Relaxed structures from a DFT study of these cases:
- the reaction [C3H8Si]H* + RuO4 → [C3H8Si]ORuO2(OH)* at a full inhibitor layer of (dimethylamino)trimethylsilane (bound by SiMe3(NMe2) + H* → SiC3H9* + C2H7N; 2.8 per nm²), less one molecule per cell, on amorphous SiO2 with 4.1 OH per nm²
- RuO4 adsorbed on a full inhibitor layer of (dimethylamino)trimethylsilane (bound by SiMe3(NMe2) + H* → SiC3H9* + C2H7N; 2.8 per nm²), less one molecule per cell, on amorphous SiO2 with 4.1 OH per nm²
- the reaction O-H* + RuO4 → O-RuO3(OH)* at a full inhibitor layer of (dimethylamino)trimethylsilane (bound by SiMe3(NMe2) + H* → SiC3H9* + C2H7N; 2.8 per nm²), less one molecule per cell, on amorphous SiO2 with 4.1 OH per nm²
- the reaction O-H* + RuO4 → O-RuO3(OH)* at a full inhibitor layer of (dimethylamino)trimethylsilane (bound by SiMe3(NMe2) + H* → SiC3H9* + C2H7N; 2.8 per nm²) on amorphous SiO2 with 4.1 OH per nm²
- RuO4 adsorbed on a full inhibitor layer of (dimethylamino)trimethylsilane (bound by SiMe3(NMe2) + H* → SiC3H9* + C2H7N; 2.8 per nm²) on amorphous SiO2 with 4.1 OH per nm²
- the reaction [C3H8Si]H* + RuO4 → [C3H8Si]ORuO2(OH)* at a full inhibitor layer of (dimethylamino)trimethylsilane (bound by SiMe3(NMe2) + H* → SiC3H9* + C2H7N; 2.8 per nm²) on amorphous SiO2 with 4.1 OH per nm²

They can include metastable forms and reference structures, such as a clean host or a free molecule. Learned potentials proposed many of the starting structures, and made any amorphous part.

A slab (C12H44O64RuSi33), relaxed in r2SCAN+rVV10 with the first 34 atoms held:
154
Lattice="12.0481 0 0 -0.1842 12.0409 0 0 0 27.5" pbc="T T F"
H 6.495 8.504 6
H 1.397 2.37 6.221
H 5.891 4.253 6.189
H 11.44 11.547 6.235
O 0.269 11.591 6.618
O 0.771 2.226 6.933
O 8.161 3.645 7.092
H 10.633 4.226 7.212
Si 6.606 3.958 7.436
Si 6.571 8.685 7.449
Si 0.771 0.764 7.654
O 7.192 10.182 7.743
H 2.94 4.14 7.884
Si 9.444 3.98 8.027
O 5.941 2.668 8.148
O 7.549 7.546 8.092
O 5.076 8.57 8.086
O 2.237 0.405 8.21
O 6.488 5.182 8.481
O 9.145 0.083 8.704
O 11.695 0.874 8.784
O 9.067 5.368 8.81
O 3.884 10.753 8.875
O 9.703 2.679 8.951
Si 7.654 6.183 8.968
Si 7.948 10.878 9
Si 3.326 0.06 9.347
Si 10.2 1.178 9.301
Si 4.285 9.267 9.312
O 8.806 9.659 9.647
O 2.968 8.441 9.835
O 6.863 11.426 10.101
O 5.329 9.28 10.562
O 2.308 11.819 10.685
Si 3.008 4.307 9.326
O 3.032 5.902 9.458
O 4.471 1.162 9.664
Si 5.354 2.519 9.656
O 4.366 3.741 9.989
O 1.785 3.623 10.141
O 7.312 6.468 10.518
Si 2.85 7.022 10.577
O 6.543 2.657 10.754
O 10.331 1.112 10.909
Si 9.214 9.488 11.209
O 1.4 6.765 11.269
O 10.692 10.052 11.453
O 11.746 3.273 11.57
O 4.128 7.04 11.593
Si 1.315 3.329 11.666
O 9.023 7.977 11.727
Si 7.114 11.478 11.721
O 9.038 3.188 11.778
Si 10.452 2.378 11.931
Si 4.978 8.402 11.918
Si 7.589 2.469 11.971
Si 7.683 7.087 11.956
Si 2.007 0.322 12.119
O 7.89 0.887 12.052
O 8.214 10.381 12.094
O 2.016 1.953 12.198
O 0.298 11.921 12.32
O 6.413 7.959 12.528
O 1.74 4.577 12.644
Si 1.18 6.108 12.746
O 3.989 9.279 12.846
Si 11.408 10.692 12.751
O 5.932 11.208 12.802
O 7.996 5.945 13.039
O 0.303 9.474 13.251
O 2.726 11.632 13.255
O 10.71 1.872 13.435
O 7.017 2.856 13.439
O 11.739 6.059 13.392
O 1.923 7.225 13.68
O 10.35 11.317 13.826
Si 3.362 10.297 13.932
Si 1.124 8.53 14.272
Si 5.932 11.314 14.448
Si 10.199 0.753 14.48
Si 8.422 5.914 14.608
O 6.069 0.839 14.829
O 8.638 1.101 14.753
Si 7.249 1.935 14.771
O 9.713 6.882 14.81
Si 11.285 6.55 14.898
O 2.288 9.49 14.852
H 1.822 1.285 14.994
H 4.212 3.395 15.046
O 4.513 10.735 14.957
O 8.906 4.458 15.087
H 6.533 7.018 15.163
O 7.117 10.53 15.188
H 4.986 4.963 15.286
O 0.011 7.945 15.28
O 7.196 6.429 15.541
H 1.118 2.782 15.606
O 4.708 7.838 15.579
H 8.306 3.984 15.689
C 4.534 4.115 15.804
O 10.922 0.851 15.9
C 1.517 1.809 15.904
H 10.08 10.145 15.858
O 11.683 5.472 16.018
O 7.076 2.841 16.101
H 0.397 10.478 16.133
H 3.631 4.457 16.319
H 9.398 8.592 16.31
H 2.422 1.972 16.491
O 2.292 6.899 16.5
C 9.45 9.644 16.589
Si 7.762 10.371 16.724
Si 0.25 0.794 16.816
Ru 3.711 7.688 16.936
Si 5.728 3.322 16.994
C 0.624 11.074 17.015
H 4.661 1.061 17.121
H 1.702 11.017 17.18
H 8.791 0.621 17.276
H 6.653 8.227 17.304
H 7.057 0.489 17.579
H 9.929 3.615 17.619
O 3.34 9.187 17.602
H 9.943 9.718 17.561
C 7.821 11.997 17.632
Si 11.641 5.429 17.68
C 6.71 9.223 17.744
C 4.892 1.871 17.817
H 1.357 3.662 17.758
H 9.22 5.198 17.911
H 6.791 5.371 17.895
H 5.706 9.622 17.897
H 0.128 10.595 17.862
H 0.349 7.78 18.024
O 4.471 6.75 18.106
H 3.948 2.227 18.243
C 10.067 4.554 18.157
H 1.993 5.234 18.24
H 10.646 7.651 18.152
C 6.406 4.437 18.308
C 1.126 4.573 18.308
C 11.585 7.15 18.393
C 11.867 1.406 18.519
H 5.481 1.467 18.642
H 11.499 2.427 18.553
H 7.17 9.115 18.731
H 8.013 11.782 18.688
H 7.22 3.926 18.829
H 11.096 0.755 18.94
H 5.638 4.684 19.043
H 0.695 1.339 19.171
H 10.023 4.35 19.23
H 1 4.304 19.36
H 11.663 7.097 19.483

A slab (C12H44O64RuSi33), relaxed in r2SCAN+rVV10 with the first 34 atoms held:
154
Lattice="12.0481 0 0 -0.1842 12.0409 0 0 0 27.5" pbc="T T F"
H 6.495 8.504 6
H 1.397 2.37 6.221
H 5.891 4.253 6.189
H 11.44 11.547 6.235
O 0.269 11.591 6.618
O 0.771 2.226 6.933
O 8.161 3.645 7.092
H 10.633 4.226 7.212
Si 6.606 3.958 7.436
Si 6.571 8.685 7.449
Si 0.771 0.764 7.654
O 7.192 10.182 7.743
H 2.94 4.14 7.884
Si 9.444 3.98 8.027
O 5.941 2.668 8.148
O 7.549 7.546 8.092
O 5.076 8.57 8.086
O 2.237 0.405 8.21
O 6.488 5.182 8.481
O 9.145 0.083 8.704
O 11.695 0.874 8.784
O 9.067 5.368 8.81
O 3.884 10.753 8.875
O 9.703 2.679 8.951
Si 7.654 6.183 8.968
Si 7.948 10.878 9
Si 3.326 0.06 9.347
Si 10.2 1.178 9.301
Si 4.285 9.267 9.312
O 8.806 9.659 9.647
O 2.968 8.441 9.835
O 6.863 11.426 10.101
O 5.329 9.28 10.562
O 2.308 11.819 10.685
Si 3.009 4.306 9.325
O 3.033 5.901 9.456
O 4.471 1.161 9.663
Si 5.354 2.519 9.656
O 4.367 3.74 9.989
O 1.785 3.62 10.139
O 7.308 6.47 10.516
Si 2.851 7.021 10.574
O 6.542 2.653 10.755
O 10.33 1.112 10.909
Si 9.211 9.488 11.211
O 1.402 6.765 11.265
O 10.687 10.053 11.463
O 11.745 3.271 11.566
O 4.129 7.038 11.591
Si 1.313 3.327 11.663
O 9.021 7.975 11.727
Si 7.112 11.477 11.722
O 9.034 3.187 11.779
Si 10.45 2.378 11.93
Si 4.977 8.401 11.917
Si 7.586 2.467 11.974
Si 7.68 7.087 11.954
Si 2.004 0.319 12.119
O 7.891 0.885 12.055
O 8.209 10.378 12.096
O 2.013 1.95 12.198
O 0.296 11.918 12.32
O 6.412 7.96 12.529
O 1.738 4.575 12.639
Si 1.178 6.106 12.74
O 3.986 9.275 12.844
Si 11.405 10.694 12.76
O 5.928 11.211 12.802
O 7.989 5.939 13.032
O 0.297 9.475 13.264
O 2.722 11.627 13.255
O 10.709 1.877 13.435
O 7.01 2.851 13.44
O 11.732 6.059 13.373
O 1.918 7.219 13.681
O 10.352 11.326 13.838
Si 3.359 10.291 13.931
Si 1.119 8.522 14.276
Si 5.929 11.312 14.448
Si 10.2 0.764 14.487
Si 8.419 5.897 14.598
O 6.069 0.835 14.835
O 8.638 1.109 14.761
Si 7.244 1.936 14.776
O 9.707 6.866 14.804
Si 11.28 6.533 14.884
O 2.288 9.479 14.852
H 1.853 1.265 14.994
H 4.234 3.432 15.033
O 4.511 10.73 14.955
O 8.905 4.436 15.06
H 6.53 6.992 15.172
O 7.115 10.526 15.185
H 4.985 5.003 15.32
O 0.003 7.927 15.277
O 7.197 6.404 15.541
H 1.145 2.762 15.6
O 4.689 7.809 15.587
H 8.317 3.971 15.681
C 4.537 4.138 15.812
O 10.925 0.877 15.907
C 1.539 1.787 15.901
H 10.083 10.166 15.869
O 11.679 5.438 15.986
O 7.07 2.845 16.104
H 0.348 10.467 16.082
H 9.388 8.597 16.228
H 3.624 4.46 16.322
H 2.439 1.948 16.497
O 2.251 6.961 16.549
C 9.445 9.63 16.567
Si 7.761 10.359 16.719
Si 0.264 0.778 16.806
Si 5.725 3.333 16.998
Ru 3.698 7.715 16.953
C 0.6 11.043 16.97
H 4.647 1.078 17.118
H 1.678 10.96 17.124
H 8.791 0.608 17.28
H 6.645 8.214 17.299
H 10.02 3.402 17.471
H 9.932 9.641 17.545
H 7.055 0.474 17.571
Si 11.589 5.334 17.643
O 3.38 9.236 17.594
C 7.819 11.983 17.631
H 1.427 3.698 17.731
C 6.714 9.208 17.742
C 4.887 1.881 17.817
H 9.191 4.919 17.81
H 0.098 10.566 17.814
H 6.799 5.373 17.912
H 5.715 9.613 17.914
C 10.077 4.327 18.049
O 4.439 6.777 18.136
H 10.411 7.458 18.119
H 0.105 7.724 18.062
H 1.937 5.31 18.234
H 3.948 2.24 18.253
C 6.396 4.445 18.32
C 1.123 4.584 18.288
C 11.378 7.028 18.39
C 11.932 1.357 18.532
H 5.479 1.468 18.635
H 11.643 2.4 18.614
H 7.189 9.092 18.721
H 8.004 11.768 18.688
H 11.119 0.748 18.936
H 7.192 3.926 18.86
H 5.616 4.702 19.038
H 10.028 4.077 19.112
H 0.76 1.197 19.167
H 1.008 4.297 19.337
H 11.414 6.961 19.481

A slab (C12H44O64RuSi33), relaxed in r2SCAN+rVV10 with the first 34 atoms held:
154
Lattice="12.0481 0 0 -0.1842 12.0409 0 0 0 27.5" pbc="T T F"
H 6.495 8.504 6
H 1.397 2.37 6.221
H 5.891 4.253 6.189
H 11.44 11.547 6.235
O 0.269 11.591 6.618
O 0.771 2.226 6.933
O 8.161 3.645 7.092
H 10.633 4.226 7.212
Si 6.606 3.958 7.436
Si 6.571 8.685 7.449
Si 0.771 0.764 7.654
O 7.192 10.182 7.743
H 2.94 4.14 7.884
Si 9.444 3.98 8.027
O 5.941 2.668 8.148
O 7.549 7.546 8.092
O 5.076 8.57 8.086
O 2.237 0.405 8.21
O 6.488 5.182 8.481
O 9.145 0.083 8.704
O 11.695 0.874 8.784
O 9.067 5.368 8.81
O 3.884 10.753 8.875
O 9.703 2.679 8.951
Si 7.654 6.183 8.968
Si 7.948 10.878 9
Si 3.326 0.06 9.347
Si 10.2 1.178 9.301
Si 4.285 9.267 9.312
O 8.806 9.659 9.647
O 2.968 8.441 9.835
O 6.863 11.426 10.101
O 5.329 9.28 10.562
O 2.308 11.819 10.685
Si 3.007 4.298 9.329
O 3.021 5.894 9.455
O 4.472 1.162 9.663
Si 5.358 2.518 9.659
O 4.372 3.742 9.99
O 1.794 3.602 10.152
O 7.295 6.46 10.513
Si 2.855 7.018 10.571
O 6.546 2.645 10.762
O 10.333 1.097 10.909
Si 9.21 9.489 11.214
O 1.415 6.773 11.278
O 10.683 10.042 11.507
O 11.747 3.25 11.582
O 4.145 7.028 11.574
Si 1.315 3.313 11.677
O 9.018 7.969 11.704
Si 7.108 11.479 11.718
O 9.048 3.176 11.773
Si 10.454 2.354 11.941
Si 7.684 7.08 11.94
Si 4.98 8.394 11.912
Si 7.598 2.466 11.977
Si 2 0.294 12.129
O 7.892 0.881 12.076
O 8.196 10.371 12.096
O 1.995 1.926 12.214
O 0.308 11.856 12.377
O 6.42 7.963 12.525
O 1.733 4.57 12.644
Si 1.187 6.109 12.749
Si 11.391 10.65 12.828
O 5.901 11.221 12.77
O 4.001 9.237 12.875
O 7.998 5.952 13.035
O 2.749 11.6 13.235
O 10.693 1.845 13.447
O 7.054 2.875 13.45
O 11.731 6.086 13.353
O 0.226 9.405 13.367
O 1.942 7.199 13.704
Si 3.359 10.27 13.942
O 10.336 11.302 13.897
Si 1.138 8.481 14.345
Si 5.914 11.329 14.413
Si 10.194 0.751 14.53
Si 8.334 6.146 14.622
O 9.717 6.99 14.746
H 6.652 7.59 14.747
O 6.066 0.85 14.805
O 8.642 1.141 14.826
Si 7.241 1.952 14.787
H 4.121 3.131 14.825
H 4.872 4.733 14.825
Si 11.252 6.521 14.869
O 2.284 9.488 14.869
H 1.944 0.845 15.033
O 4.514 10.735 14.95
O 7.111 10.535 15.127
O 7.103 6.955 15.314
O 8.645 4.78 15.385
O 0.091 7.81 15.376
C 4.411 3.972 15.461
H 1.391 2.409 15.627
H 7.963 4.174 15.727
O 10.94 0.876 15.94
C 1.665 1.395 15.933
H 3.495 4.401 15.878
O 11.504 5.323 15.899
O 6.991 2.889 16.085
H 9.774 9.723 16.124
H -0.037 10.236 16.081
H 2.558 1.457 16.558
H 8.899 8.293 16.646
Si 0.261 0.564 16.824
Si 5.571 3.451 16.817
C 9.048 9.351 16.849
Si 7.463 10.29 16.751
H 5.859 8.407 17.032
C 0.315 10.765 16.965
H 1.371 10.527 17.101
H 8.742 0.412 17.344
H 4.676 1.18 17.306
H 6.487 5.707 17.305
H 10.21 3.012 17.384
H 6.991 0.532 17.527
H 1.5 3.708 17.526
O 2.459 7.898 17.493
C 6.036 9.368 17.52
H 5.123 9.965 17.459
Si 11.5 5.14 17.55
H 1.879 5.42 17.7
C 7.662 11.91 17.651
H 9.482 9.453 17.846
H 11.805 10.367 17.817
C 4.859 2.095 17.874
H 9.211 4.377 17.868
C 6.08 4.879 17.888
C 10.185 3.907 18.008
C 1.188 4.633 18.015
H 11.735 7.572 18.006
H 10.062 7.048 18.201
H 3.907 2.427 18.298
H 5.212 5.258 18.436
C 11.101 6.761 18.374
C 0.053 1.186 18.565
H 6.824 4.571 18.626
H 6.246 9.172 18.576
H 5.522 1.854 18.708
H 0.112 2.265 18.673
H 7.751 11.693 18.72
H 11.143 0.856 18.975
H 10.267 3.602 19.054
H 1.295 4.499 19.095
Ru 2.824 8.357 19.071
O 3.055 10.024 19.14
H 0.843 0.741 19.177
H 11.246 6.679 19.454
O 4.214 7.561 19.586
O 1.544 7.935 20.079

A slab (C12H44O60Si33), relaxed in r2SCAN+rVV10 with the first 34 atoms held:
149
Lattice="12.0481 0 0 -0.1842 12.0409 0 0 0 27.5" pbc="T T F"
H 6.495 8.504 6
H 1.397 2.37 6.221
H 5.891 4.253 6.189
H 11.44 11.547 6.235
O 0.269 11.591 6.618
O 0.771 2.226 6.933
O 8.161 3.645 7.092
H 10.633 4.226 7.212
Si 6.606 3.958 7.436
Si 6.571 8.685 7.449
Si 0.771 0.764 7.654
O 7.192 10.182 7.743
H 2.94 4.14 7.884
Si 9.444 3.98 8.027
O 5.941 2.668 8.148
O 7.549 7.546 8.092
O 5.076 8.57 8.086
O 2.237 0.405 8.21
O 6.488 5.182 8.481
O 9.145 0.083 8.704
O 11.695 0.874 8.784
O 9.067 5.368 8.81
O 3.884 10.753 8.875
O 9.703 2.679 8.951
Si 7.654 6.183 8.968
Si 7.948 10.878 9
Si 3.326 0.06 9.347
Si 10.2 1.178 9.301
Si 4.285 9.267 9.312
O 8.806 9.659 9.647
O 2.968 8.441 9.835
O 6.863 11.426 10.101
O 5.329 9.28 10.562
O 2.308 11.819 10.685
Si 3.008 4.299 9.329
O 3.023 5.895 9.454
O 4.472 1.162 9.663
Si 5.357 2.517 9.658
O 4.372 3.742 9.99
O 1.794 3.607 10.154
O 7.299 6.458 10.514
Si 2.856 7.018 10.572
O 6.545 2.645 10.762
O 10.333 1.096 10.909
Si 9.213 9.49 11.213
O 1.413 6.773 11.275
O 10.684 10.05 11.503
O 11.746 3.251 11.58
O 4.145 7.029 11.574
Si 1.314 3.316 11.678
O 9.023 7.971 11.703
Si 7.109 11.477 11.719
O 9.047 3.176 11.77
Si 10.454 2.355 11.939
Si 7.689 7.08 11.941
Si 4.981 8.394 11.913
Si 7.598 2.465 11.975
Si 2.001 0.298 12.127
O 7.891 0.88 12.074
O 8.199 10.371 12.097
O 1.998 1.93 12.214
O 0.307 11.865 12.375
O 6.423 7.961 12.523
O 1.726 4.574 12.648
Si 1.181 6.114 12.748
Si 11.392 10.658 12.824
O 5.908 11.213 12.777
O 4.004 9.234 12.881
O 8.009 5.954 13.038
O 2.751 11.597 13.226
O 10.691 1.848 13.445
O 7.057 2.872 13.449
O 11.726 6.097 13.354
O 0.229 9.411 13.355
O 1.939 7.207 13.7
Si 3.358 10.271 13.943
O 10.342 11.305 13.901
Si 1.135 8.491 14.337
Si 5.917 11.321 14.42
Si 10.198 0.755 14.531
Si 8.334 6.151 14.627
H 6.651 7.596 14.735
O 6.074 0.843 14.807
O 8.644 1.133 14.824
Si 7.247 1.947 14.785
H 4.138 3.047 14.797
H 4.853 4.666 14.779
O 9.716 6.998 14.758
Si 11.252 6.533 14.872
O 2.279 9.495 14.873
H 1.889 0.69 15.018
O 4.508 10.743 14.951
O 7.098 10.513 15.148
O 7.089 6.954 15.304
C 4.402 3.905 15.422
O 8.643 4.791 15.4
O 0.091 7.825 15.373
H 1.491 2.284 15.644
H 7.963 4.177 15.732
H 3.473 4.317 15.824
O 10.944 0.896 15.94
C 1.689 1.248 15.933
O 11.526 5.343 15.904
O 6.998 2.885 16.083
H -0.146 10.208 16.084
H 9.659 9.432 16.21
H 2.604 1.225 16.526
Si 0.24 0.517 16.837
Si 5.561 3.427 16.796
Si 7.389 10.251 16.783
H 8.653 8.143 16.863
H 5.642 8.502 16.985
C 8.9 9.198 16.958
C 0.168 10.712 16.997
H 1.186 10.388 17.226
H 4.726 1.141 17.291
H 6.448 5.697 17.27
H 8.817 0.29 17.361
H 10.219 3.095 17.435
H 1.551 3.673 17.403
H 7.08 0.557 17.498
C 5.901 9.412 17.53
H 5.025 10.063 17.539
Si 11.596 5.163 17.554
H 1.985 5.365 17.664
C 7.69 11.869 17.659
H 11.561 10.355 17.795
C 4.87 2.064 17.857
H 9.283 4.501 17.929
C 1.277 4.579 17.945
C 6.034 4.874 17.856
H 9.337 9.363 17.946
C 10.241 3.993 18.056
H 0.029 7.542 18.098
H 10.348 7.211 18.18
H 3.901 2.37 18.261
H 5.15 5.252 18.378
C 11.334 6.801 18.401
C 0.056 1.194 18.559
H 0.153 2.273 18.631
H 6.764 4.579 18.613
H 6.122 9.127 18.562
H 5.528 1.849 18.702
H 7.737 11.672 18.735
H 11.136 0.912 18.981
H 1.405 4.386 19.013
H 10.331 3.689 19.101
H 0.831 0.743 19.186
H 11.403 6.671 19.485

A slab (C12H44O64RuSi33), relaxed in r2SCAN+rVV10 with the first 34 atoms held:
154
Lattice="12.0481 0 0 -0.1842 12.0409 0 0 0 27.5" pbc="T T F"
H 6.495 8.504 6
H 1.397 2.37 6.221
H 5.891 4.253 6.189
H 11.44 11.547 6.235
O 0.269 11.591 6.618
O 0.771 2.226 6.933
O 8.161 3.645 7.092
H 10.633 4.226 7.212
Si 6.606 3.958 7.436
Si 6.571 8.685 7.449
Si 0.771 0.764 7.654
O 7.192 10.182 7.743
H 2.94 4.14 7.884
Si 9.444 3.98 8.027
O 5.941 2.668 8.148
O 7.549 7.546 8.092
O 5.076 8.57 8.086
O 2.237 0.405 8.21
O 6.488 5.182 8.481
O 9.145 0.083 8.704
O 11.695 0.874 8.784
O 9.067 5.368 8.81
O 3.884 10.753 8.875
O 9.703 2.679 8.951
Si 7.654 6.183 8.968
Si 7.948 10.878 9
Si 3.326 0.06 9.347
Si 10.2 1.178 9.301
Si 4.285 9.267 9.312
O 8.806 9.659 9.647
O 2.968 8.441 9.835
O 6.863 11.426 10.101
O 5.329 9.28 10.562
O 2.308 11.819 10.685
Si 3.011 4.301 9.326
O 3.04 5.897 9.458
O 4.475 1.16 9.664
Si 5.359 2.517 9.663
O 4.37 3.739 9.991
O 1.789 3.609 10.138
O 7.294 6.453 10.518
Si 2.85 7.021 10.571
O 6.531 2.653 10.789
O 10.319 1.089 10.909
O 1.396 6.769 11.249
Si 9.222 9.472 11.207
O 11.73 3.263 11.547
O 10.707 9.994 11.489
O 4.12 7.043 11.597
Si 1.298 3.321 11.657
O 8.997 7.963 11.716
Si 7.119 11.457 11.722
O 9.041 3.166 11.766
Si 10.452 2.356 11.926
Si 4.946 8.42 11.917
Si 7.591 2.466 11.997
Si 7.651 7.088 11.951
Si 1.975 0.301 12.117
O 7.846 0.875 12.103
O 8.251 10.395 12.09
O 1.962 1.932 12.201
O 0.286 11.844 12.333
O 6.394 7.989 12.507
O 1.719 4.574 12.628
Si 1.172 6.113 12.723
O 3.93 9.307 12.808
Si 11.396 10.629 12.807
O 5.951 11.104 12.795
O 7.948 5.96 13.061
O 11.714 6.088 13.323
O 2.694 11.627 13.253
O 10.719 1.849 13.427
O 0.221 9.392 13.372
O 7.117 2.88 13.497
O 1.934 7.202 13.671
Si 3.316 10.29 13.939
O 10.353 11.288 13.883
Si 1.136 8.468 14.343
Si 5.92 11.27 14.429
Si 10.27 0.745 14.518
H 4.6 3.347 14.583
Si 8.313 6.16 14.639
O 6.152 0.798 14.731
H 5.967 8.439 14.737
Si 7.315 1.904 14.796
O 9.716 6.964 14.757
O 8.723 1.114 14.856
Si 11.252 6.49 14.85
O 2.259 9.492 14.884
O 4.464 10.801 14.93
O 5.071 8.184 15.04
H 1.892 0.399 15.289
H 3.655 2.074 15.318
O 7.178 7.13 15.296
O 7.017 10.436 15.269
O 8.558 4.775 15.413
O 0.103 7.765 15.371
C 4.156 3.022 15.525
O 5.82 5.065 15.45
H 3.39 3.752 15.8
H 7.845 4.213 15.757
O 11.492 5.266 15.847
O 11.1 0.89 15.879
Ru 5.395 6.603 16.002
O 3.704 6.506 16.078
H 11.294 9.973 16.133
O 6.973 2.716 16.161
C 1.816 0.509 16.371
H 9.301 8.815 16.478
H 2.12 1.526 16.617
H 2.35 11.865 16.825
Si 5.432 2.744 16.874
Si 7.308 10.252 16.922
Si 0.093 0.183 16.964
H 4.892 0.309 17.051
C 11.632 10.401 17.077
H 1.426 3.454 17.234
C 8.508 8.868 17.222
H 4.927 9.51 17.203
H 8.011 7.898 17.256
H 9.103 11.929 17.259
H 7.728 0.672 17.433
H 10.197 2.963 17.358
H 0.497 9.875 17.366
Si 11.576 5.024 17.488
H 1.975 5.112 17.495
O 5.879 6.845 17.591
C 8.087 11.79 17.627
C 5.025 1.148 17.731
C 1.241 4.363 17.809
H 10.872 10.174 17.825
H 9.256 4.359 17.882
C 5.723 9.877 17.851
C 10.219 3.856 17.986
H 10.406 7.114 18.118
H 0.104 7.356 18.12
H 4.073 1.305 18.249
H 6.406 4.629 18.201
H 8.965 9.039 18.201
C 5.535 3.979 18.271
H 4.646 4.61 18.342
C 11.361 6.648 18.374
H 5.338 10.75 18.374
H 5.766 0.894 18.489
H 5.933 9.111 18.6
C 11.899 0.929 18.651
H 0.142 1.978 18.695
H 8.142 11.657 18.713
H 1.413 4.142 18.865
H 10.864 0.848 18.99
H 10.328 3.542 19.027
H 5.615 3.432 19.213
H 0.477 0.378 19.36
H 11.374 6.495 19.456

A slab (C12H44O60Si33), relaxed in r2SCAN+rVV10 with the first 34 atoms held:
149
Lattice="12.0481 0 0 -0.1842 12.0409 0 0 0 27.5" pbc="T T F"
H 6.495 8.504 6
H 1.397 2.37 6.221
H 5.891 4.253 6.189
H 11.44 11.547 6.235
O 0.269 11.591 6.618
O 0.771 2.226 6.933
O 8.161 3.645 7.092
H 10.633 4.226 7.212
Si 6.606 3.958 7.436
Si 6.571 8.685 7.449
Si 0.771 0.764 7.654
O 7.192 10.182 7.743
H 2.94 4.14 7.884
Si 9.444 3.98 8.027
O 5.941 2.668 8.148
O 7.549 7.546 8.092
O 5.076 8.57 8.086
O 2.237 0.405 8.21
O 6.488 5.182 8.481
O 9.145 0.083 8.704
O 11.695 0.874 8.784
O 9.067 5.368 8.81
O 3.884 10.753 8.875
O 9.703 2.679 8.951
Si 7.654 6.183 8.968
Si 7.948 10.878 9
Si 3.326 0.06 9.347
Si 10.2 1.178 9.301
Si 4.285 9.267 9.312
O 8.806 9.659 9.647
O 2.968 8.441 9.835
O 6.863 11.426 10.101
O 5.329 9.28 10.562
O 2.308 11.819 10.685
Si 3.011 4.299 9.327
O 3.031 5.895 9.453
O 4.472 1.161 9.663
Si 5.358 2.516 9.659
O 4.372 3.74 9.992
O 1.793 3.607 10.146
O 7.296 6.455 10.515
Si 2.856 7.018 10.569
O 6.543 2.64 10.764
O 10.333 1.096 10.91
Si 9.206 9.49 11.216
O 1.411 6.766 11.266
O 10.675 10.047 11.518
O 11.747 3.252 11.576
O 4.141 7.032 11.578
Si 1.314 3.314 11.669
O 9.018 7.969 11.703
Si 7.105 11.48 11.719
O 9.047 3.178 11.762
Si 10.453 2.358 11.936
Si 7.684 7.079 11.941
Si 4.98 8.395 11.913
Si 7.601 2.465 11.976
Si 1.995 0.292 12.126
O 7.893 0.88 12.081
O 8.188 10.368 12.098
O 1.994 1.926 12.204
O 0.3 11.862 12.374
O 6.421 7.963 12.522
O 1.732 4.569 12.641
Si 1.183 6.108 12.74
Si 11.384 10.661 12.837
O 5.895 11.227 12.77
O 4.01 9.241 12.883
O 8.001 5.958 13.043
O 2.735 11.593 13.232
O 10.685 1.86 13.447
O 7.069 2.883 13.449
O 11.73 6.084 13.351
O 0.217 9.414 13.381
O 1.939 7.205 13.686
Si 3.353 10.273 13.943
O 10.337 11.321 13.909
Si 1.136 8.481 14.339
Si 5.902 11.34 14.413
Si 10.2 0.772 14.542
Si 8.335 6.175 14.628
H 1.427 1.389 14.672
H 4.17 3.315 14.689
H 5.027 4.862 14.729
O 9.724 7.011 14.743
H 6.686 7.663 14.749
O 6.068 0.863 14.797
Si 7.245 1.962 14.79
O 8.649 1.156 14.853
Si 11.253 6.521 14.866
O 2.289 9.476 14.871
O 4.495 10.763 14.953
O 7.08 10.532 15.137
C 4.488 4.133 15.342
O 7.115 7.006 15.309
O 8.63 4.821 15.417
O 0.108 7.797 15.381
C 1.699 1.384 15.729
H 7.948 4.198 15.727
H 3.586 4.624 15.72
H 2.66 0.875 15.822
O 10.969 0.909 15.942
O 11.479 5.32 15.897
H 1.844 2.429 16.012
O 6.975 2.907 16.079
H -0.003 10.243 16.053
H 9.803 10.162 16.313
H 9.12 8.548 16.405
Si 0.347 0.589 16.737
Si 5.545 3.524 16.745
Si 7.413 10.299 16.77
C 9.09 9.539 16.853
C 0.346 10.791 16.926
H 4.519 1.295 17.121
H 6.038 8.25 17.077
H 1.385 10.511 17.11
H 10.313 2.933 17.344
H 6.595 5.692 17.341
H 8.459 0.525 17.376
H 5.095 9.712 17.404
H 1.575 4.017 17.538
C 6.075 9.244 17.521
H 6.703 0.449 17.561
Si 11.413 5.162 17.551
C 4.688 2.192 17.719
C 7.444 11.927 17.68
H 11.795 10.447 17.772
H 9.198 4.195 17.856
C 6.077 4.895 17.877
H 1.725 5.738 17.891
H 9.429 9.462 17.889
C 10.211 3.811 17.984
H 11.411 7.61 18.014
H 3.713 2.558 18.054
C 1.125 4.845 18.089
H 9.775 6.943 18.07
C 10.819 6.747 18.327
H 5.202 5.338 18.361
C 0.288 1.265 18.468
H 0.35 2.347 18.533
H 5.26 1.913 18.607
H 6.262 9.125 18.592
H 6.735 4.517 18.664
H 7.559 11.717 18.749
H 1.137 0.846 19.019
H 11.424 0.942 18.977
H 10.326 3.494 19.023
H 1.199 4.621 19.155
H 10.879 6.671 19.417
